Relaxed point defects in GaAs3In2Mg3Se3 (Pmm2)

Each is one defect in a periodic cell, named by the atoms that it adds and removes. Nearby atoms may have rearranged, and its site needn't be the most stable one. Unless it was free, the lattice is the bulk crystal's, which may come from another functional.

One interstitial As atom (As13Ga4In8Mg12Se12, charge +3), relaxed in r2SCAN:
49
Lattice="-8.4168 0 5.9491 8.4168 0 5.9491 0 12.6952 0" pbc="T T T"
Mg -0.01 4.287 0.348
Mg -0.009 8.405 0.339
As -2.086 0.002 1.539
As 2.099 0 1.501
Se -2.113 4.265 1.813
Se 2.099 4.323 1.816
Se -2.107 8.43 1.812
Se 2.106 8.374 1.8
In -2.135 2.01 3.233
In 1.914 2.121 3.206
In 1.92 10.566 3.203
In -2.129 10.687 3.231
As 4.213 12.693 3.165
Mg -2.129 6.348 3.361
Mg 2.085 6.352 3.395
As 4.203 2.031 4.727
As 4.211 10.661 4.726
As -4.21 2.126 4.786
As -0.077 2.121 4.842
Se -4.209 6.345 4.821
Se 4.207 6.347 4.805
Se -0.021 6.351 4.799
As -4.202 10.568 4.787
As -0.071 10.57 4.84
Ga -4.213 0 5.926
Ga 0.125 -0.001 5.982
Ga 8.296 -0.001 5.981
Ga 4.205 -0.001 6.249
Mg -4.218 4.251 6.276
Mg 0.005 4.29 6.29
Mg 4.205 4.306 6.321
Mg -4.2 8.44 6.274
Mg 0.008 8.406 6.296
Mg 4.211 8.386 6.323
As -2.104 0 7.446
As 2.088 12.691 7.495
Se -2.109 4.318 7.752
Se 2.105 4.262 7.759
Se -2.101 8.367 7.765
Se 2.111 8.427 7.761
In 2.132 2.01 9.183
In -1.92 2.125 9.154
In -1.915 10.572 9.151
In 2.138 10.679 9.186
Mg -2.087 6.34 9.344
Mg 2.128 6.344 9.309
Se 0.02 6.341 10.748
As 0.072 2.12 10.792
As 0.075 10.576 10.792

One interstitial As atom (As13Ga4In8Mg12Se12, charge -1), loosely relaxed in r2SCAN:
49
Lattice="-8.4168 0 5.9491 8.4168 0 5.9491 0 12.6952 0" pbc="T T T"
Ga 0.03 12.657 0.214
Mg -0.136 4.192 0.335
Mg -0.054 8.417 0.424
As 2.144 12.635 1.561
As -2.102 12.68 1.553
Se 1.944 4.228 1.792
Se 2.126 8.449 1.799
Se -2.154 4.253 1.912
Se -2.146 8.38 1.936
In 2.176 1.956 3.245
Mg 2.285 6.331 3.243
In -2.097 1.948 3.306
In -2.086 10.711 3.285
In 2.112 10.672 3.321
Mg -2.135 6.282 3.519
Se 0.176 6.454 4.614
As 0.056 1.99 4.781
Se -4.365 6.374 4.798
As -0.003 10.541 4.85
As -4.2 10.608 4.809
As 4.208 1.997 4.902
As -4.185 2.085 4.86
As 4.199 10.592 4.883
Se 4.14 6.468 4.996
Mg 0.361 4.222 6.01
Ga 0.017 12.634 6.121
Ga -4.191 12.676 6.116
Ga 4.155 12.646 6.188
Mg 4.247 4.224 6.264
Mg -4.234 4.251 6.333
Mg -0.089 8.36 6.323
Mg -4.203 8.474 6.27
Mg 4.135 8.528 6.446
Se -1.703 5.213 6.885
As -2.086 12.639 7.482
As 2.071 12.638 7.556
Se 2.167 4.22 7.813
Se 1.989 8.434 7.846
Se -2.174 8.5 7.87
As -2.991 4.062 8.597
In -2.044 1.824 9.287
In 2.134 1.945 9.261
Mg 1.979 6.322 9.297
In -2.126 10.734 9.271
In 2.045 10.684 9.314
Mg -2.181 6.365 9.386
As 0.035 2.019 10.818
Se -0.068 6.334 10.821
As -0.05 10.568 10.853

One interstitial As atom (As13Ga4In8Mg12Se12, charge -3), loosely relaxed in r2SCAN:
49
Lattice="-8.4168 0 5.9491 8.4168 0 5.9491 0 12.6952 0" pbc="T T T"
Ga -0.021 12.676 0.118
As -2.104 12.668 1.534
Se 1.934 4.182 1.625
Se 1.932 8.465 1.626
As 2.012 12.67 1.619
Se -2.113 3.84 2.092
Se -2.106 8.798 2.099
Mg -2.105 6.316 2.984
Mg 1.703 6.323 3.035
In 2.067 2.04 3.279
In 2.076 10.607 3.279
In -2.105 1.753 3.464
In -2.099 10.889 3.466
Se 3.744 6.324 4.351
As 4.225 2.109 4.788
Se -4.042 6.323 4.761
Se -0.168 6.321 4.764
As 4.234 10.538 4.792
As -4.238 2.036 4.929
As 0.03 2.041 4.928
As -4.237 10.613 4.93
As 0.037 10.613 4.929
Mg 4.484 4.448 6.121
Mg 8.144 4.452 6.118
Mg 4.489 8.2 6.122
Mg 8.142 8.205 6.122
Ga 4.228 12.674 6.071
Ga -4.331 12.672 6.208
Ga 0.117 12.676 6.205
Mg -4.215 4.265 6.298
Mg 0.006 4.265 6.304
As 6.319 6.323 6.26
Mg -4.217 8.383 6.295
Mg 0.005 8.383 6.298
As -2.105 12.674 7.445
Se 2.278 4.179 7.572
Se 2.278 8.467 7.567
As 2.194 12.671 7.568
Se -2.106 4.292 7.82
Se -2.106 8.359 7.817
Mg 2.509 6.324 8.975
In -2.102 1.951 9.176
In 2.143 2.038 9.228
In 2.146 10.604 9.226
In -2.098 10.702 9.174
Mg -2.103 6.331 9.583
Se 0.467 6.335 10.291
As -0.014 2.117 10.739
As -0.011 10.542 10.739

One interstitial As atom (As13Ga4In8Mg12Se12, charge +2, atomic moments summing to 0.5 μB), loosely relaxed in r2SCAN:
49
Lattice="-8.4168 0 5.9491 8.4168 0 5.9491 0 12.6952 0" pbc="T T T"
Ga -0.035 12.694 0.028
Mg -0.004 4.259 0.323
Mg -0.011 8.431 0.318
As -2.046 0 1.519
Se -2.085 4.269 1.83
Se 2.116 4.321 1.778
Se -2.09 8.426 1.828
Se 2.111 8.37 1.77
In -2.113 1.992 3.242
In 1.964 2.087 3.169
In 1.962 10.601 3.163
In -2.113 10.702 3.242
Mg -2.093 6.348 3.367
Mg 2.098 6.348 3.362
As 4.16 12.693 3.52
As -4.206 2.097 4.775
As -0.026 2.119 4.801
As 4.216 2.143 4.781
Se -4.206 6.346 4.784
Se 0.011 6.35 4.804
Se 4.208 6.347 4.811
As 4.213 10.549 4.781
As -4.205 10.596 4.776
As -0.024 10.574 4.799
Ga -4.205 -0.001 6.003
Ga 0.031 -0.001 5.979
Mg -4.205 4.244 6.233
Mg -4.205 8.449 6.234
Ga 4.207 -0.001 6.321
Mg 0.007 4.263 6.271
Mg 0.002 8.433 6.276
Mg 4.21 4.341 6.389
Mg 4.204 8.352 6.39
As -6.347 -0.001 7.404
As -2.062 -0.001 7.399
As 2.049 12.693 7.469
Se -2.111 4.313 7.729
Se -2.116 8.378 7.736
Se 2.088 4.266 7.778
Se 2.083 8.425 7.782
In -1.966 2.07 9.112
In -1.969 10.626 9.115
In 2.119 1.989 9.192
In 2.118 10.702 9.193
Mg -2.098 6.345 9.31
Mg 2.096 6.344 9.318
As 0.027 2.115 10.748
As 0.026 10.577 10.748
Se -0.01 6.343 10.752

One interstitial As atom (As13Ga4In8Mg12Se12, charge -2, atomic moments summing to 0.5 μB), loosely relaxed in r2SCAN:
49
Lattice="-8.4168 0 5.9491 8.4168 0 5.9491 0 12.6952 0" pbc="T T T"
Ga -0.01 12.672 0.115
Mg -0.23 4.4 0.193
Mg -0.225 8.249 0.189
As -2.101 12.672 1.537
Se 1.951 4.183 1.646
Se 1.949 8.461 1.65
As 2.02 12.67 1.606
Se -2.121 3.884 2.059
Se -2.11 8.759 2.06
Mg 1.764 6.321 3.045
Mg -2.099 6.32 3.137
In 2.074 2.02 3.274
In 2.08 10.627 3.276
In -2.106 1.767 3.469
In -2.104 10.88 3.468
Se 3.825 6.327 4.374
As 4.225 2.104 4.784
Se -4.107 6.327 4.775
Se -0.104 6.32 4.784
As 4.232 10.549 4.789
As -4.245 2.034 4.914
As 0.035 2.037 4.914
As -4.243 10.616 4.914
As 0.038 10.615 4.912
Mg 4.449 4.414 6.126
Mg 4.454 8.238 6.127
Ga 4.221 12.677 6.071
Ga -4.322 12.673 6.197
Ga 0.107 12.674 6.198
Mg -4.222 4.246 6.292
Mg 0.016 4.242 6.303
As 6.348 6.326 6.294
Mg -4.224 8.406 6.294
Mg 0.016 8.405 6.296
As -2.108 12.673 7.434
Se 2.27 4.185 7.592
Se 2.268 8.462 7.589
As 2.187 12.674 7.553
Se -2.108 4.259 7.79
Se -2.105 8.391 7.788
Mg 2.434 6.324 8.992
In -2.103 1.932 9.177
In 2.136 2.022 9.222
In 2.141 10.625 9.218
In -2.1 10.717 9.176
Mg -2.118 6.326 9.439
Se 0.362 6.32 10.315
As -0.014 2.103 10.736
As -0.01 10.546 10.732

One interstitial Mg atom (As12Ga4In8Mg13Se12, charge +1, atomic moments summing to 0.6 μB), relaxed in r2SCAN:
49
Lattice="-8.4168 0 5.9491 8.4168 0 5.9491 0 12.6952 0" pbc="T T T"
Ga -0.025 0.004 0.114
Mg 0.012 4.275 0.355
Mg -0.001 8.422 0.351
As -2.052 12.694 1.542
As 2.106 0.004 1.562
Se -2.101 4.268 1.816
Se 2.126 4.358 1.806
Se 2.116 8.337 1.793
Se -2.109 8.429 1.821
Mg 4.216 0 3.125
In 1.971 2.128 3.234
In 1.965 10.567 3.226
In -2.09 1.995 3.254
Mg -2.106 6.346 3.347
In -2.097 10.702 3.258
Mg 2.123 6.352 3.402
As 4.218 2.063 4.742
As 4.212 10.634 4.745
As -4.192 2.108 4.794
Se -4.193 6.348 4.804
Se 0.001 6.349 4.805
As -4.199 10.587 4.795
As -0.037 2.108 4.865
Se 4.219 6.348 4.853
As -0.038 10.581 4.864
Ga -4.199 0 6.009
Ga 0.061 12.691 6.067
Ga 4.232 0.002 6.197
Mg -4.194 4.248 6.27
Mg 4.221 4.221 6.281
Mg 0.023 4.272 6.302
Mg -4.195 8.447 6.272
Mg 0.012 8.422 6.307
Mg 4.216 8.475 6.282
As -2.086 12.693 7.508
As 2.096 12.694 7.485
Se -2.093 4.346 7.752
Se 2.131 4.265 7.771
Se -2.101 8.353 7.767
Se 2.123 8.424 7.769
In 2.127 1.989 9.203
In -1.949 2.12 9.185
In -1.956 10.58 9.195
In 2.121 10.7 9.2
Mg 2.132 6.346 9.301
Mg -2.101 6.344 9.352
As 0.067 2.115 10.807
Se 0.021 6.347 10.75
As 0.064 10.585 10.809

One interstitial Ga atom (As12Ga5In8Mg12Se12, charge +3), relaxed in r2SCAN:
49
Lattice="-8.4168 0 5.9491 8.4168 0 5.9491 0 12.6952 0" pbc="T T T"
Mg -0.01 4.292 0.353
Mg -0.013 8.401 0.352
As -2.082 -0.001 1.542
As 2.121 12.693 1.554
Se -2.133 4.258 1.795
Se 2.099 4.308 1.826
Se -2.134 8.435 1.795
Se 2.096 8.383 1.825
Ga 4.212 -0.001 3.109
In -2.138 2.01 3.232
In 1.908 2.113 3.225
In 1.912 10.577 3.227
In -2.136 10.683 3.232
Mg -2.146 6.345 3.343
Mg 2.079 6.345 3.4
As 4.209 1.98 4.673
As 4.216 10.715 4.671
As -4.208 2.129 4.802
Se -4.21 6.346 4.832
Se -0.038 6.347 4.794
Se 4.207 6.347 4.798
As -4.206 10.564 4.801
As -0.088 2.125 4.852
As -0.086 10.569 4.853
Ga -4.22 12.694 5.94
Ga 0.116 0.001 5.985
Ga 8.313 12.693 5.989
Ga 4.212 0 6.217
Mg -4.21 4.256 6.294
Mg 0.008 4.294 6.302
Mg 4.206 4.262 6.255
Mg -4.212 8.438 6.292
Mg 0.006 8.399 6.302
Mg 4.206 8.431 6.255
As -2.138 -0.001 7.505
As 2.089 0 7.492
Se 2.129 4.258 7.744
Se 2.127 8.434 7.743
Se -2.101 4.309 7.774
Se -2.104 8.38 7.774
In 2.138 2.014 9.183
In -1.906 2.115 9.178
In -1.903 10.577 9.173
In 2.141 10.68 9.181
Mg 2.142 6.347 9.293
Mg -2.082 6.345 9.35
Se 0.035 6.346 10.745
As 0.088 2.124 10.802
As 0.09 10.568 10.799

One interstitial Ga atom (As12Ga5In8Mg12Se12, charge +1), loosely relaxed in r2SCAN:
49
Lattice="-8.4168 0 5.9491 8.4168 0 5.9491 0 12.6952 0" pbc="T T T"
Ga -0.03 0.012 0.149
Mg 0.145 4.289 0.449
Mg 0.003 8.552 0.37
As -2.109 0.014 1.528
As 2.099 0.041 1.49
Se -2.106 8.458 1.843
Se 2.116 8.46 1.835
Se -2.1 4.283 1.873
Se 2.19 4.325 1.911
In 2.121 10.755 3.221
In -2.104 1.974 3.277
In 2.105 1.996 3.254
In -2.1 10.734 3.267
Mg -2.1 6.396 3.383
Mg 2.097 6.432 3.407
As -4.221 2.117 4.803
As 0.011 2.118 4.806
As 4.236 2.109 4.797
Ga 6.309 4.025 4.783
Se -4.194 6.37 4.842
Se -0.006 6.372 4.844
As -4.231 10.612 4.764
As 0.032 10.615 4.764
As 4.211 10.645 4.78
Se 4.186 6.423 4.872
Ga -4.26 0.002 6.019
Ga 0.042 0.002 6.021
Ga 4.228 0.009 6.098
Mg -4.194 4.254 6.284
Mg -0.007 4.255 6.284
Mg -4.221 8.5 6.274
Mg 0.011 8.505 6.272
Mg 4.205 8.549 6.318
Mg 4.072 4.299 6.4
As -2.11 12.555 7.327
As 2.104 0.038 7.441
Se -2.103 8.437 7.75
Se -2.099 4.257 7.799
Se 2.091 8.457 7.78
Se 2.025 4.327 7.859
In -2.11 1.738 9.044
In 2.103 1.996 9.2
In -2.102 10.69 9.201
In 2.095 10.75 9.172
Mg -2.091 6.457 9.326
Mg 2.119 6.431 9.357
As -0.035 2.107 10.739
As 0.001 10.65 10.731
Se 0.041 6.421 10.83

One interstitial In atom (As12Ga4In9Mg12Se12, charge +3), relaxed in r2SCAN:
49
Lattice="-8.4168 0 5.9491 8.4168 0 5.9491 0 12.6952 0" pbc="T T T"
Mg -0.017 4.291 0.354
Mg -0.02 8.403 0.354
As -2.091 -0.001 1.538
As 2.037 12.693 1.504
Se -2.12 4.267 1.816
Se 2.101 4.323 1.81
Se -2.122 8.425 1.817
Se 2.099 8.369 1.81
In 4.205 12.694 3.072
In -2.133 2.01 3.231
In 1.905 2.141 3.219
In 1.911 10.549 3.221
In -2.13 10.683 3.23
Mg -2.129 6.346 3.366
Mg 2.087 6.346 3.401
As 4.209 2.066 4.737
As 4.217 10.627 4.736
As -4.207 2.131 4.793
As -0.081 2.129 4.846
Se -4.21 6.346 4.826
Se -0.02 6.347 4.804
Se 4.207 6.347 4.807
As -4.205 10.562 4.791
As -0.078 10.565 4.847
Ga -4.215 12.693 5.915
Ga 0.149 0 5.959
Ga 8.27 12.693 5.957
Ga 4.21 -0.001 6.215
Mg -4.209 4.257 6.283
Mg 0.015 4.292 6.303
Mg 4.206 4.298 6.304
Mg -4.211 8.436 6.282
Mg 0.013 8.401 6.303
Mg 4.206 8.395 6.304
As 2.095 -0.001 7.487
As -2.049 12.694 7.455
Se -2.103 4.323 7.76
Se 2.117 4.267 7.766
Se -2.105 8.367 7.759
Se 2.116 8.425 7.765
In 2.135 2.011 9.181
In -1.905 2.141 9.17
In -1.901 10.552 9.166
In 2.137 10.682 9.179
Mg 2.126 6.347 9.315
Mg -2.089 6.346 9.351
As 0.082 2.129 10.794
Se 0.017 6.346 10.754
As 0.084 10.564 10.793

One interstitial In atom (As12Ga4In9Mg12Se12, charge +1), relaxed in r2SCAN:
49
Lattice="-8.4168 0 5.9491 8.4168 0 5.9491 0 12.6952 0" pbc="T T T"
Ga -0.029 12.689 0.15
Mg -0.002 8.561 0.38
Mg 0.192 4.286 0.482
As -2.111 0.011 1.527
As 2.1 0.022 1.483
Se 2.113 8.463 1.832
Se -2.099 4.288 1.93
Se 2.224 4.318 1.936
Se -2.106 8.446 1.853
In 2.097 1.966 3.246
In 2.127 10.751 3.227
In -2.104 1.962 3.289
In -2.1 10.731 3.261
Mg -2.098 6.4 3.415
Mg 2.094 6.443 3.404
As -4.226 2.105 4.798
As 0.015 2.107 4.801
As 4.199 2.08 4.803
In 6.31 4.099 4.795
Se -4.205 6.373 4.845
Se 0.007 6.378 4.848
As -4.232 10.611 4.756
As 0.032 10.617 4.756
As 4.221 10.636 4.776
Se 4.167 6.456 4.877
Ga -4.265 12.69 6.012
Ga 0.049 12.693 6.018
Ga 4.224 12.687 6.097
Mg -4.193 4.246 6.264
Mg -0.005 4.248 6.262
Mg -4.24 8.504 6.261
Mg 0.029 8.512 6.259
Mg 4.208 8.562 6.329
Mg 4.025 4.303 6.437
As -2.11 12.555 7.311
As 2.104 0.016 7.439
Se -2.098 4.269 7.747
Se -2.104 8.473 7.707
Se 2.092 8.458 7.779
Se 1.991 4.321 7.885
In -2.111 1.712 9.054
In 2.112 1.969 9.191
In -2.101 10.701 9.186
In 2.088 10.741 9.18
Mg -2.09 6.526 9.283
Mg 2.122 6.443 9.356
As 0.002 2.075 10.744
As -0.01 10.64 10.727
Se 0.059 6.45 10.835

Se in place of one Mg atom (As12Ga4In8Mg11Se13, charge +2), loosely relaxed in r2SCAN:
48
Lattice="-8.4168 0 5.9491 8.4168 0 5.9491 0 12.6952 0" pbc="T T T"
Se -0.006 4.145 0.247
Ga -0.001 12.629 0.261
Mg 0.001 8.543 0.351
Se -2.189 4.189 1.831
Se 2.181 4.184 1.826
Se -2.11 8.409 1.792
Se 2.108 8.403 1.795
In -2.097 10.675 3.249
In -2.081 1.87 3.279
In 2.086 1.868 3.275
Mg -2.061 6.376 3.342
Mg 2.06 6.369 3.346
In 2.104 10.669 3.251
As -4.176 2.09 4.811
As 0.003 2.093 4.804
As 4.182 2.099 4.806
Se -0.002 6.35 4.825
Se -4.164 6.36 4.799
Se 4.165 6.363 4.802
As -4.191 10.601 4.796
As 0.002 10.609 4.789
As 4.195 10.607 4.798
Ga 0.002 0 6.064
Ga -4.188 12.68 6.067
Ga 4.183 12.689 6.063
Mg -4.135 4.247 6.212
Mg 4.134 4.251 6.214
Mg -0.005 4.238 6.27
Mg -4.185 8.475 6.282
Mg -0.006 8.481 6.284
Mg 4.181 8.481 6.282
As -2.086 0.016 7.458
As 2.085 0.024 7.464
As -6.282 12.653 7.456
As 6.278 12.662 7.453
Se -2.101 4.299 7.779
Se 2.095 4.304 7.773
Se -2.097 8.456 7.794
Se 2.089 8.461 7.786
In -2.216 2.027 9.145
In 2.223 2.037 9.147
In -2.13 10.741 9.201
In 2.136 10.742 9.201
Mg -2.188 6.378 9.276
Mg 2.193 6.383 9.267
As 0.001 2.097 10.733
Se 0.006 6.398 10.671
As 0.003 10.667 10.705

Se in place of one Mg atom (As12Ga4In8Mg11Se13, charge -2), loosely relaxed in r2SCAN:
48
Lattice="-8.4168 0 5.9491 8.4168 0 5.9491 0 12.6952 0" pbc="T T T"
Ga 0.006 0.206 0.208
Mg -0.004 8.751 0.58
As -2.105 0.039 1.585
As 2.112 0.045 1.587
Se -2.016 4.238 1.901
Se 2.019 4.241 1.898
Se -2.133 8.414 1.958
Se 2.129 8.416 1.953
In -2.132 2.062 3.308
In 2.141 2.071 3.311
In -2.123 10.735 3.319
In 2.129 10.736 3.317
Mg -2.15 6.237 3.433
Mg 2.15 6.239 3.43
As 0.003 2.033 4.829
As -4.264 2.066 4.82
As 4.268 2.064 4.826
Se -4.305 6.292 4.835
Se 4.301 6.288 4.84
As 0.003 10.549 4.831
As -4.263 10.575 4.808
As 4.266 10.573 4.811
Se 0 6.309 4.874
Ga 0 12.649 6.08
Ga -4.266 12.665 6.076
Ga 4.263 12.663 6.082
Mg -4.38 4.202 6.337
Mg 0 4.162 6.3
Mg 4.38 4.199 6.345
Mg -4.268 8.418 6.272
Mg 4.268 8.415 6.276
Mg -0.006 8.408 6.362
As -2.134 12.591 7.421
As 2.13 12.594 7.424
Se -2.179 4.2 7.677
Se 2.178 4.203 7.68
Se -2.18 8.318 7.748
Se 2.171 8.318 7.747
In -2.157 1.915 9.09
In 2.158 1.92 9.091
In -2.066 10.598 9.181
In 2.068 10.601 9.181
Mg -1.881 6.062 9.486
Mg 1.875 6.08 9.477
Se -0.007 7.481 10.401
As 0 2.139 10.536
Se -0.005 4.583 10.774
As 0.002 10.828 10.812

Se in place of one Mg atom (As12Ga4In8Mg11Se13, charge -4), loosely relaxed in r2SCAN:
48
Lattice="-8.4168 0 5.9491 8.4168 0 5.9491 0 12.6952 0" pbc="T T T"
Ga -0.117 12.664 0.105
Se 1.59 3.95 1.463
As 1.967 12.642 1.513
Se 1.851 8.366 1.69
Se -2.301 4.241 1.856
Se -2.106 8.732 2.247
In 1.992 2.032 3.117
In 1.95 10.54 3.11
In -2.222 2.059 3.307
Se 3.844 5.375 3.376
Mg -2.053 6.374 3.411
In -2.133 10.963 3.483
As 4.132 2.113 4.694
Se 0.098 6.407 4.715
As 4.076 10.603 4.722
As -0.03 2.064 4.757
As -4.332 10.644 4.846
Se -4.167 6.294 4.911
As 0.018 10.665 4.902
As -4.283 2.237 4.956
Mg 4.279 4.581 5.772
Se 5.679 6.835 5.753
Ga 4.121 0.025 5.987
Mg 8.018 4.208 6.015
Ga -4.386 0.048 6.067
Ga -0.001 0.062 6.13
Mg 0.172 4.303 6.061
Mg 8.037 8.159 6.212
Mg -0.08 8.388 6.224
Mg -4.402 8.439 6.33
Mg 4.326 8.744 6.511
Mg -4.385 4.452 6.867
As -2.209 12.63 7.378
As 2.083 0.052 7.524
As 6.2 0.064 7.482
Se -1.847 4.15 7.563
Se 2.286 4.268 7.554
Se -2.187 8.403 7.72
Se 2.086 8.453 7.749
In -2.211 1.961 9.027
In 2.112 2.098 9.234
Mg 2.341 6.264 9.172
In -2.203 10.674 9.153
In 1.982 10.712 9.242
Mg -2.211 6.214 9.251
Se 0.211 6.212 10.438
As -0.152 1.999 10.599
As -0.156 10.505 10.765

Se in place of one Mg atom (As12Ga4In8Mg11Se13, charge +1, atomic moments summing to 0.6 μB), relaxed in r2SCAN:
48
Lattice="-8.4168 0 5.9491 8.4168 0 5.9491 0 12.6952 0" pbc="T T T"
Ga -0.005 12.659 0.247
Mg 0.029 8.499 0.353
As 2.116 0.004 1.529
As -2.136 12.677 1.524
Se -2.079 8.398 1.819
Se 2.118 8.417 1.837
Se -2.225 4.174 1.944
Se 2.148 4.277 1.872
In 2.096 2.006 3.239
In -2.097 1.885 3.327
In -2.09 10.684 3.256
In 2.102 10.707 3.258
Mg -2.034 6.349 3.379
Mg 2.127 6.348 3.389
As -4.204 2.086 4.847
As 0.017 2.087 4.81
As 4.192 2.095 4.799
Se -4.15 6.352 4.821
Se 4.24 6.361 4.847
As -4.204 10.589 4.787
As 0.007 10.603 4.801
As 4.208 10.616 4.793
Se 0.034 6.357 4.854
Se 8.092 4.131 5.905
Ga 0.008 0 6.061
Ga 4.194 0.001 6.063
Ga -4.229 12.661 6.068
Mg -4.224 4.249 6.291
Mg -0.013 4.227 6.275
Mg 4.2 4.229 6.257
Mg -4.205 8.471 6.286
Mg 0.003 8.479 6.298
Mg 4.231 8.493 6.283
As -2.106 12.679 7.422
As 2.095 0.014 7.46
Se -2.109 4.283 7.77
Se 2.104 4.283 7.753
Se -2.105 8.453 7.783
Se 2.122 8.467 7.765
In -2.229 1.981 9.105
In 2.221 2.025 9.148
Mg 2.254 6.37 9.231
In -2.116 10.738 9.197
In 2.121 10.738 9.202
Mg -2.141 6.366 9.271
As -0.037 2.032 10.623
Se 0.076 6.443 10.591
As 0.001 10.651 10.731

Se in place of one Mg atom (As12Ga4In8Mg11Se13, charge -1, atomic moments summing to 0.6 μB), loosely relaxed in r2SCAN:
48
Lattice="-8.4168 0 5.9491 8.4168 0 5.9491 0 12.6952 0" pbc="T T T"
Ga -0.027 0.052 0.217
Mg 0.048 8.618 0.454
As -2.135 0.042 1.566
As 2.092 0.028 1.551
Se 2.064 4.285 1.872
Se -2.079 8.433 1.89
Se 2.139 8.44 1.923
Se -2.158 4.271 1.995
In 2.109 2.08 3.243
In -2.126 2.031 3.322
In -2.109 10.738 3.288
In 2.108 10.739 3.299
Mg -2.063 6.333 3.443
Mg 2.176 6.28 3.405
As -4.248 2.076 4.849
As 0.013 2.069 4.813
As 4.209 2.097 4.806
As -4.241 10.56 4.789
As -0.002 10.578 4.826
As 4.242 10.622 4.794
Se 0.056 6.347 4.878
Se 4.283 6.333 4.867
Se -4.179 6.357 4.871
Ga -4.28 12.642 6.047
Ga 4.226 0.007 6.067
Ga 0.001 12.684 6.063
Mg -4.318 4.238 6.339
Mg 0.017 4.2 6.286
Mg 4.324 4.223 6.327
Mg -0.019 8.444 6.346
Mg -4.205 8.458 6.336
Mg 4.298 8.482 6.254
As -2.151 12.582 7.372
As 2.112 12.68 7.437
Se -2.129 4.202 7.702
Se 2.18 8.474 7.699
Se 2.131 4.293 7.77
Se -2.121 8.315 7.833
In -2.267 1.883 9.035
In 2.183 1.999 9.132
In -2.092 10.645 9.17
In 2.092 10.704 9.188
Mg 2.223 6.406 9.267
Mg -1.953 6.067 9.481
As -0.092 1.914 10.461
Se 0.155 6.905 10.552
As -0.007 10.706 10.764
Se -0.48 4.135 11.227

Se in place of one Mg atom (As12Ga4In8Mg11Se13, charge -3, atomic moments summing to 0.7 μB), loosely relaxed in r2SCAN:
48
Lattice="-8.4168 0 5.9491 8.4168 0 5.9491 0 12.6952 0" pbc="T T T"
Ga -0.086 12.68 0.109
Mg -0.254 4.21 0.185
Mg -0.224 8.306 0.275
As 2.015 12.635 1.48
Se 1.784 4.015 1.612
Se 1.904 8.39 1.728
Se -2.265 4.234 1.814
Se -2.114 8.63 2.081
In 1.98 10.575 3.117
In 2.039 1.95 3.155
In -2.171 2.046 3.271
Se 3.674 5.546 3.444
Mg -2.081 6.34 3.386
In -2.105 10.869 3.392
As 4.162 2.089 4.716
Se 0.038 6.38 4.725
As 4.093 10.643 4.723
As -0.012 2.059 4.761
As -4.288 10.638 4.807
As -4.237 2.211 4.899
Se -4.198 6.325 4.877
As 0.015 10.644 4.864
Se 5.316 6.75 5.634
Mg 4.143 4.482 5.824
Ga -4.316 0.041 6.048
Ga 4.15 0.025 6.022
Ga -0.006 0.037 6.11
Mg 0.11 4.293 6.094
Mg -0.094 8.385 6.206
Mg -4.385 8.467 6.319
Mg 4.195 8.755 6.472
Mg -4.298 4.396 6.667
As -2.176 12.639 7.403
As 2.089 0.047 7.502
As 6.236 0.045 7.471
Se -1.908 4.157 7.637
Se 2.203 4.285 7.621
Se -2.188 8.406 7.721
Se 2.021 8.455 7.781
In -2.157 1.936 9.098
In 2.134 2.076 9.213
Mg -2.246 6.231 9.218
Mg 2.23 6.294 9.233
In -2.187 10.666 9.16
In 2.007 10.732 9.229
Se 0.1 6.265 10.559
As -0.078 2.036 10.652
As -0.121 10.556 10.745

Se in place of one Ga atom (As12Ga3In8Mg12Se13, charge +2, atomic moments summing to 0.5 μB), relaxed in r2SCAN:
48
Lattice="-8.4168 0 5.9491 8.4168 0 5.9491 0 12.6952 0" pbc="T T T"
Se -0.009 -0.001 0.147
Mg -0.002 4.258 0.386
Mg -0.003 8.435 0.387
Se -2.122 4.287 1.813
Se 2.118 4.281 1.812
Se -2.123 8.409 1.814
Se 2.116 8.404 1.814
In 2.089 2.042 3.239
In -2.086 2.052 3.244
In -2.087 10.647 3.242
In 2.088 10.642 3.241
Mg -2.099 6.348 3.382
Mg 2.096 6.342 3.381
As -4.194 2.108 4.777
As 0.002 2.105 4.78
As 4.193 2.111 4.778
Se -4.189 6.345 4.839
Se -0.001 6.346 4.833
Se 4.187 6.347 4.84
As -4.192 10.582 4.778
As 0.001 10.587 4.781
As 4.195 10.583 4.776
Ga -0.004 -0.001 6.002
Ga 4.11 -0.001 5.964
Ga -4.118 12.694 5.965
Mg -4.178 4.242 6.295
Mg -0.002 4.238 6.292
Mg 4.173 4.245 6.297
Mg -4.179 8.447 6.297
Mg -0.002 8.453 6.293
Mg 4.173 8.451 6.296
As 2.073 0.001 7.411
As -2.08 12.691 7.412
As 6.115 0.002 7.51
As -6.126 12.689 7.503
Se -2.087 4.263 7.81
Se 2.082 4.268 7.811
Se -2.087 8.423 7.81
Se 2.082 8.429 7.812
In -2.182 1.955 9.138
In 2.177 1.96 9.139
In -2.177 10.731 9.138
In 2.183 10.739 9.138
Mg -2.121 6.344 9.353
Mg 2.118 6.348 9.353
As -0.003 2.106 10.669
As 0.003 10.587 10.669
Se -0.001 6.347 10.787
